Relaxed structures: HfTiBr6

Biaxial strain was applied to HfTiBr6 in the (11-20) plane. Positive strain is tensile. The atoms and the rest of the lattice relaxed, so that the only stress is the imposed one.

HfTiBr6 (P-31m), +1.5% biaxial strain in the (11-20) plane, spin-polarized, relaxed in r2SCAN+D3(BJ) (VASP) (doubtful: the run may have ended in a false, metastable or unconverged electronic or spin state):
{"group": "C2/m", "cell": {"a": 6.628, "b": 11.729, "c": 6.171, "beta": 90.02}, "sites": [["Br", "4i", 0.1808, 0.5, 0.2528], ["Br", "8j", 0.1593, 0.1567, 0.2528], ["Hf", "2a", 0, 0, 0], ["Ti", "2c", 0, 0, 0.5]]}

HfTiBr6 (P-31m), +1.5% biaxial strain in the (11-20) plane, spin-polarized, relaxed in rev-vdW-DF2 (VASP):
{"group": "C2/m", "cell": {"a": 6.6, "b": 11.681, "c": 6.163, "beta": 90.04}, "sites": [["Br", "4i", 0.1782, 0.5, 0.254], ["Br", "8j", 0.1606, 0.158, 0.2542], ["Hf", "2a", 0, 0, 0], ["Ti", "2c", 0, 0, 0.5]]}

HfTiBr6 (P-31m), +3% biaxial strain in the (11-20) plane, spin-polarized, relaxed in r2SCAN+D3(BJ) (VASP) (doubtful: the run may have ended in a false, metastable or unconverged electronic or spin state):
{"group": "C2/m", "cell": {"a": 6.592, "b": 11.902, "c": 6.262, "beta": 90.12}, "sites": [["Br", "4i", 0.1807, 0.5, 0.7488], ["Br", "8j", 0.159, 0.1539, 0.75], ["Hf", "2a", 0, 0, 0], ["Ti", "2c", 0, 0, 0.5]]}

HfTiBr6 (P-31m), +3% biaxial strain in the (11-20) plane, spin-polarized, relaxed in rev-vdW-DF2 (VASP):
{"group": "C2/m", "cell": {"a": 6.564, "b": 11.854, "c": 6.254, "beta": 90.13}, "sites": [["Br", "4i", 0.1784, 0.5, 0.2535], ["Br", "8j", 0.1603, 0.1552, 0.2537], ["Hf", "2a", 0, 0, 0], ["Ti", "2c", 0, 0, 0.5]]}

HfTiBr6 (P-31m), +4.5% biaxial strain in the (11-20) plane, spin-polarized, relaxed in r2SCAN+D3(BJ) (VASP):
{"group": "C2/m", "cell": {"a": 6.574, "b": 12.075, "c": 6.353, "beta": 90.35}, "sites": [["Br", "4i", 0.1811, 0.5, 0.7498], ["Br", "8j", 0.1601, 0.1514, 0.7575], ["Hf", "2a", 0, 0, 0], ["Ti", "2c", 0, 0, 0.5]]}

HfTiBr6 (P-31m), +4.5% biaxial strain in the (11-20) plane, spin-polarized, relaxed in rev-vdW-DF2 (VASP) (doubtful):
{"group": "C2/m", "cell": {"a": 6.535, "b": 12.026, "c": 6.345, "beta": 90.12}, "sites": [["Br", "4i", 0.1786, 0.5, 0.2524], ["Br", "8j", 0.1595, 0.1524, 0.2536], ["Hf", "2a", 0, 0, 0], ["Ti", "2c", 0, 0, 0.5]]}

HfTiBr6 (P-31m), +4.5% biaxial strain in the (11-20) plane, other dimensions held, spin-polarized, relaxed in r2SCAN+D3(BJ) (VASP) (doubtful: the run may have ended in a false, metastable or unconverged electronic or spin state):
{"group": "C2/m", "cell": {"a": 6.671, "b": 12.075, "c": 6.353, "beta": 90.0}, "sites": [["Br", "4i", 0.1856, 0.5, 0.2498], ["Br", "8j", 0.1567, 0.151, 0.2496], ["Hf", "2a", 0, 0, 0], ["Ti", "2c", 0, 0, 0.5]]}

HfTiBr6 (P-31m), +4.5% biaxial strain in the (11-20) plane, other dimensions held, spin-polarized, relaxed in rev-vdW-DF2 (VASP):
{"group": "C2/m", "cell": {"a": 6.644, "b": 12.026, "c": 6.346, "beta": 90.0}, "sites": [["Br", "4i", 0.1834, 0.5, 0.2535], ["Br", "8j", 0.1578, 0.1522, 0.2531], ["Hf", "2a", 0, 0, 0], ["Ti", "2c", 0, 0, 0.5]]}
